Relaxed surfaces of ScTaC2 (R-3m)

Miller indices refer to the conventional cell with roughly a = 3.2 Å, c = 15.8 Å. A slab's termination, or an adsorbate's site, needn't be the most stable one. Unless it was free, the lattice is the bulk crystal's, which may come from another functional.

A (10-14) slab with Cl added as an adsorbate (C16ClSc8Ta8), relaxed in r2SCAN with the first 16 atoms held:
33
Lattice="6.387 0 0 0 6.4539 0 0 0 21.8067" pbc="T T F"
Sc 1.597 1.714 6.24
Sc 4.79 1.714 6.24
C 0 3.428 6.201
C 3.194 3.428 6.201
C 0 0.015 6.3
C 3.194 0.015 6.3
Ta 1.597 4.915 6.403
Ta 4.79 4.915 6.403
Ta 0 0.105 8.516
Ta 3.194 0.105 8.516
Sc 0 3.274 8.546
Sc 3.194 3.274 8.546
C 1.597 4.966 8.463
C 4.79 4.966 8.463
C 1.597 1.61 8.566
C 4.79 1.61 8.566
C 0 0.107 10.738
C 3.194 0.107 10.738
Ta 1.597 1.601 10.818
Ta 4.79 1.586 10.808
C 0.013 3.204 10.83
C 3.18 3.204 10.83
Sc 1.597 4.905 10.785
Sc 4.79 4.901 10.764
C 4.79 1.778 12.932
Ta 3.197 3.257 12.897
Ta 6.383 3.257 12.897
C 1.597 1.699 13.01
C 4.79 4.684 13.007
C 1.597 4.747 13.116
Sc 3.232 0.002 13.241
Sc 6.349 0.002 13.241
Cl 4.79 0.061 15.339

A (10-14) slab with Cl added as an adsorbate (C16ClSc8Ta8), relaxed in r2SCAN with the first 16 atoms held:
33
Lattice="6.387 0 0 0 6.4539 0 0 0 21.8067" pbc="T T F"
Sc 1.597 1.714 6.24
Sc 4.79 1.714 6.24
C 0 3.428 6.201
C 3.194 3.428 6.201
C 0 0.015 6.3
C 3.194 0.015 6.3
Ta 1.597 4.915 6.403
Ta 4.79 4.915 6.403
Ta 0 0.105 8.516
Ta 3.194 0.105 8.516
Sc 0 3.274 8.546
Sc 3.194 3.274 8.546
C 1.597 4.966 8.463
C 4.79 4.966 8.463
C 1.597 1.61 8.566
C 4.79 1.61 8.566
C 0 0.109 10.709
C 3.193 0.1 10.748
Ta 1.589 1.596 10.816
Ta 4.798 1.597 10.816
C 3.194 3.203 10.828
Sc 1.593 4.899 10.78
Sc 4.794 4.899 10.78
C 0 3.197 10.85
Ta 0 3.251 12.922
Ta 3.194 3.251 12.909
C 1.618 1.721 12.972
C 4.769 1.72 12.974
Sc 3.193 0.002 13.134
C 1.605 4.713 13.073
C 4.782 4.714 13.074
Sc 0 6.452 13.314
Cl 0.019 0.169 15.662
